Relaxed crystal structures

Th3Tl5 (Cmcm), relaxed in r2SCAN+rVV10:
{"group": "Cmcm", "cell": {"a": 10.315, "b": 8.34, "c": 10.418}, "sites": [["Th", "4c", 0, 0.1214, 0.25], ["Th", "8e", 0.2921, 0, 0], ["Tl", "4c", 0, 0.5085, 0.25], ["Tl", "8f", 0, 0.1978, 0.545], ["Tl", "8g", 0.2145, 0.784, 0.25]]}

PtTl2 (I4/mcm), relaxed in r2SCAN+rVV10:
{"group": "I4/mcm", "cell": {"a": 6.864, "c": 5.614}, "sites": [["Pt", "4a", 0, 0, 0.25], ["Tl", "8h", 0.1598, 0.6598, 0]]}

Tl4ZrTe4 (R-3), relaxed in r2SCAN+rVV10:
{"group": "R-3", "cell": {"a": 15.301, "c": 13.325}, "sites": [["Zr", "3a", 0, 0, 0], ["Zr", "6c", 0, 0, 0.2705], ["Te", "18f", 0.1669, 0.0245, 0.1267], ["Te", "18f", 0.181, 0.035, 0.6306], ["Tl", "18f", 0.2541, 0.0482, 0.3823], ["Tl", "18f", 0.2557, 0.0293, 0.8616]]}

Tl4ZrTe4 (R-3), relaxed in r2SCAN+rVV10:
{"group": "R-3", "cell": {"a": 14.676, "c": 14.209}, "sites": [["Tl", "18f", 0.0518, 0.4414, 0.5783], ["Tl", "18f", 0.0628, 0.2589, 0.4245], ["Zr", "3a", 0, 0, 0], ["Zr", "6c", 0, 0, 0.2575], ["Te", "18f", 0.0354, 0.1747, 0.1243], ["Te", "18f", 0.0435, 0.19, 0.6491]]}

LaTl (Pm-3m), relaxed in r2SCAN+rVV10:
{"group": "Pm-3m", "cell": {"a": 3.951}, "sites": [["La", "1a", 0, 0, 0], ["Tl", "1b", 0.5, 0.5, 0.5]]}

Tl2ThTe3 (Pnma), relaxed in r2SCAN+rVV10:
{"group": "Pnma", "cell": {"a": 23.458, "b": 4.54, "c": 8.477}, "sites": [["Th", "4c", 0.0849, 0.25, 0.0739], ["Te", "4c", 0.0042, 0.75, 0.2141], ["Te", "4c", 0.1535, 0.75, 0.9083], ["Te", "4c", 0.1576, 0.25, 0.3701], ["Tl", "4c", 0.2457, 0.75, 0.2143], ["Tl", "4c", 0.0816, 0.75, 0.5564]]}

Tl2ThTe3 (Fddd), relaxed in r2SCAN+rVV10:
{"group": "Fddd", "origin": 2, "cell": {"a": 9.682, "b": 13.282, "c": 27.518}, "sites": [["Th", "16g", 0.125, 0.125, 0.7094], ["Tl", "16g", 0.125, 0.125, 0.0471], ["Tl", "16g", 0.125, 0.125, 0.8752], ["Te", "16e", 0.8408, 0.125, 0.125], ["Te", "32h", 0.633, 0.3624, 0.0354]]}

Tl2ThTe3 (P63/mcm), relaxed in r2SCAN+rVV10:
{"group": "P6_3/mcm", "cell": {"a": 7.986, "c": 16.142}, "sites": [["Th", "4d", "1/3", "2/3", 0], ["Tl", "2b", 0, 0, 0], ["Tl", "6g", 0.6883, 0, 0.25], ["Te", "12k", 0.3639, 0, 0.1129]]}

TlLaTe2 (P63/mmc), relaxed in r2SCAN+rVV10:
{"group": "P6_3/mmc", "cell": {"a": 4.61, "c": 16.328}, "sites": [["La", "2a", 0, 0, 0], ["Tl", "2d", "1/3", "2/3", 0.75], ["Te", "4f", "1/3", "2/3", 0.1117]]}
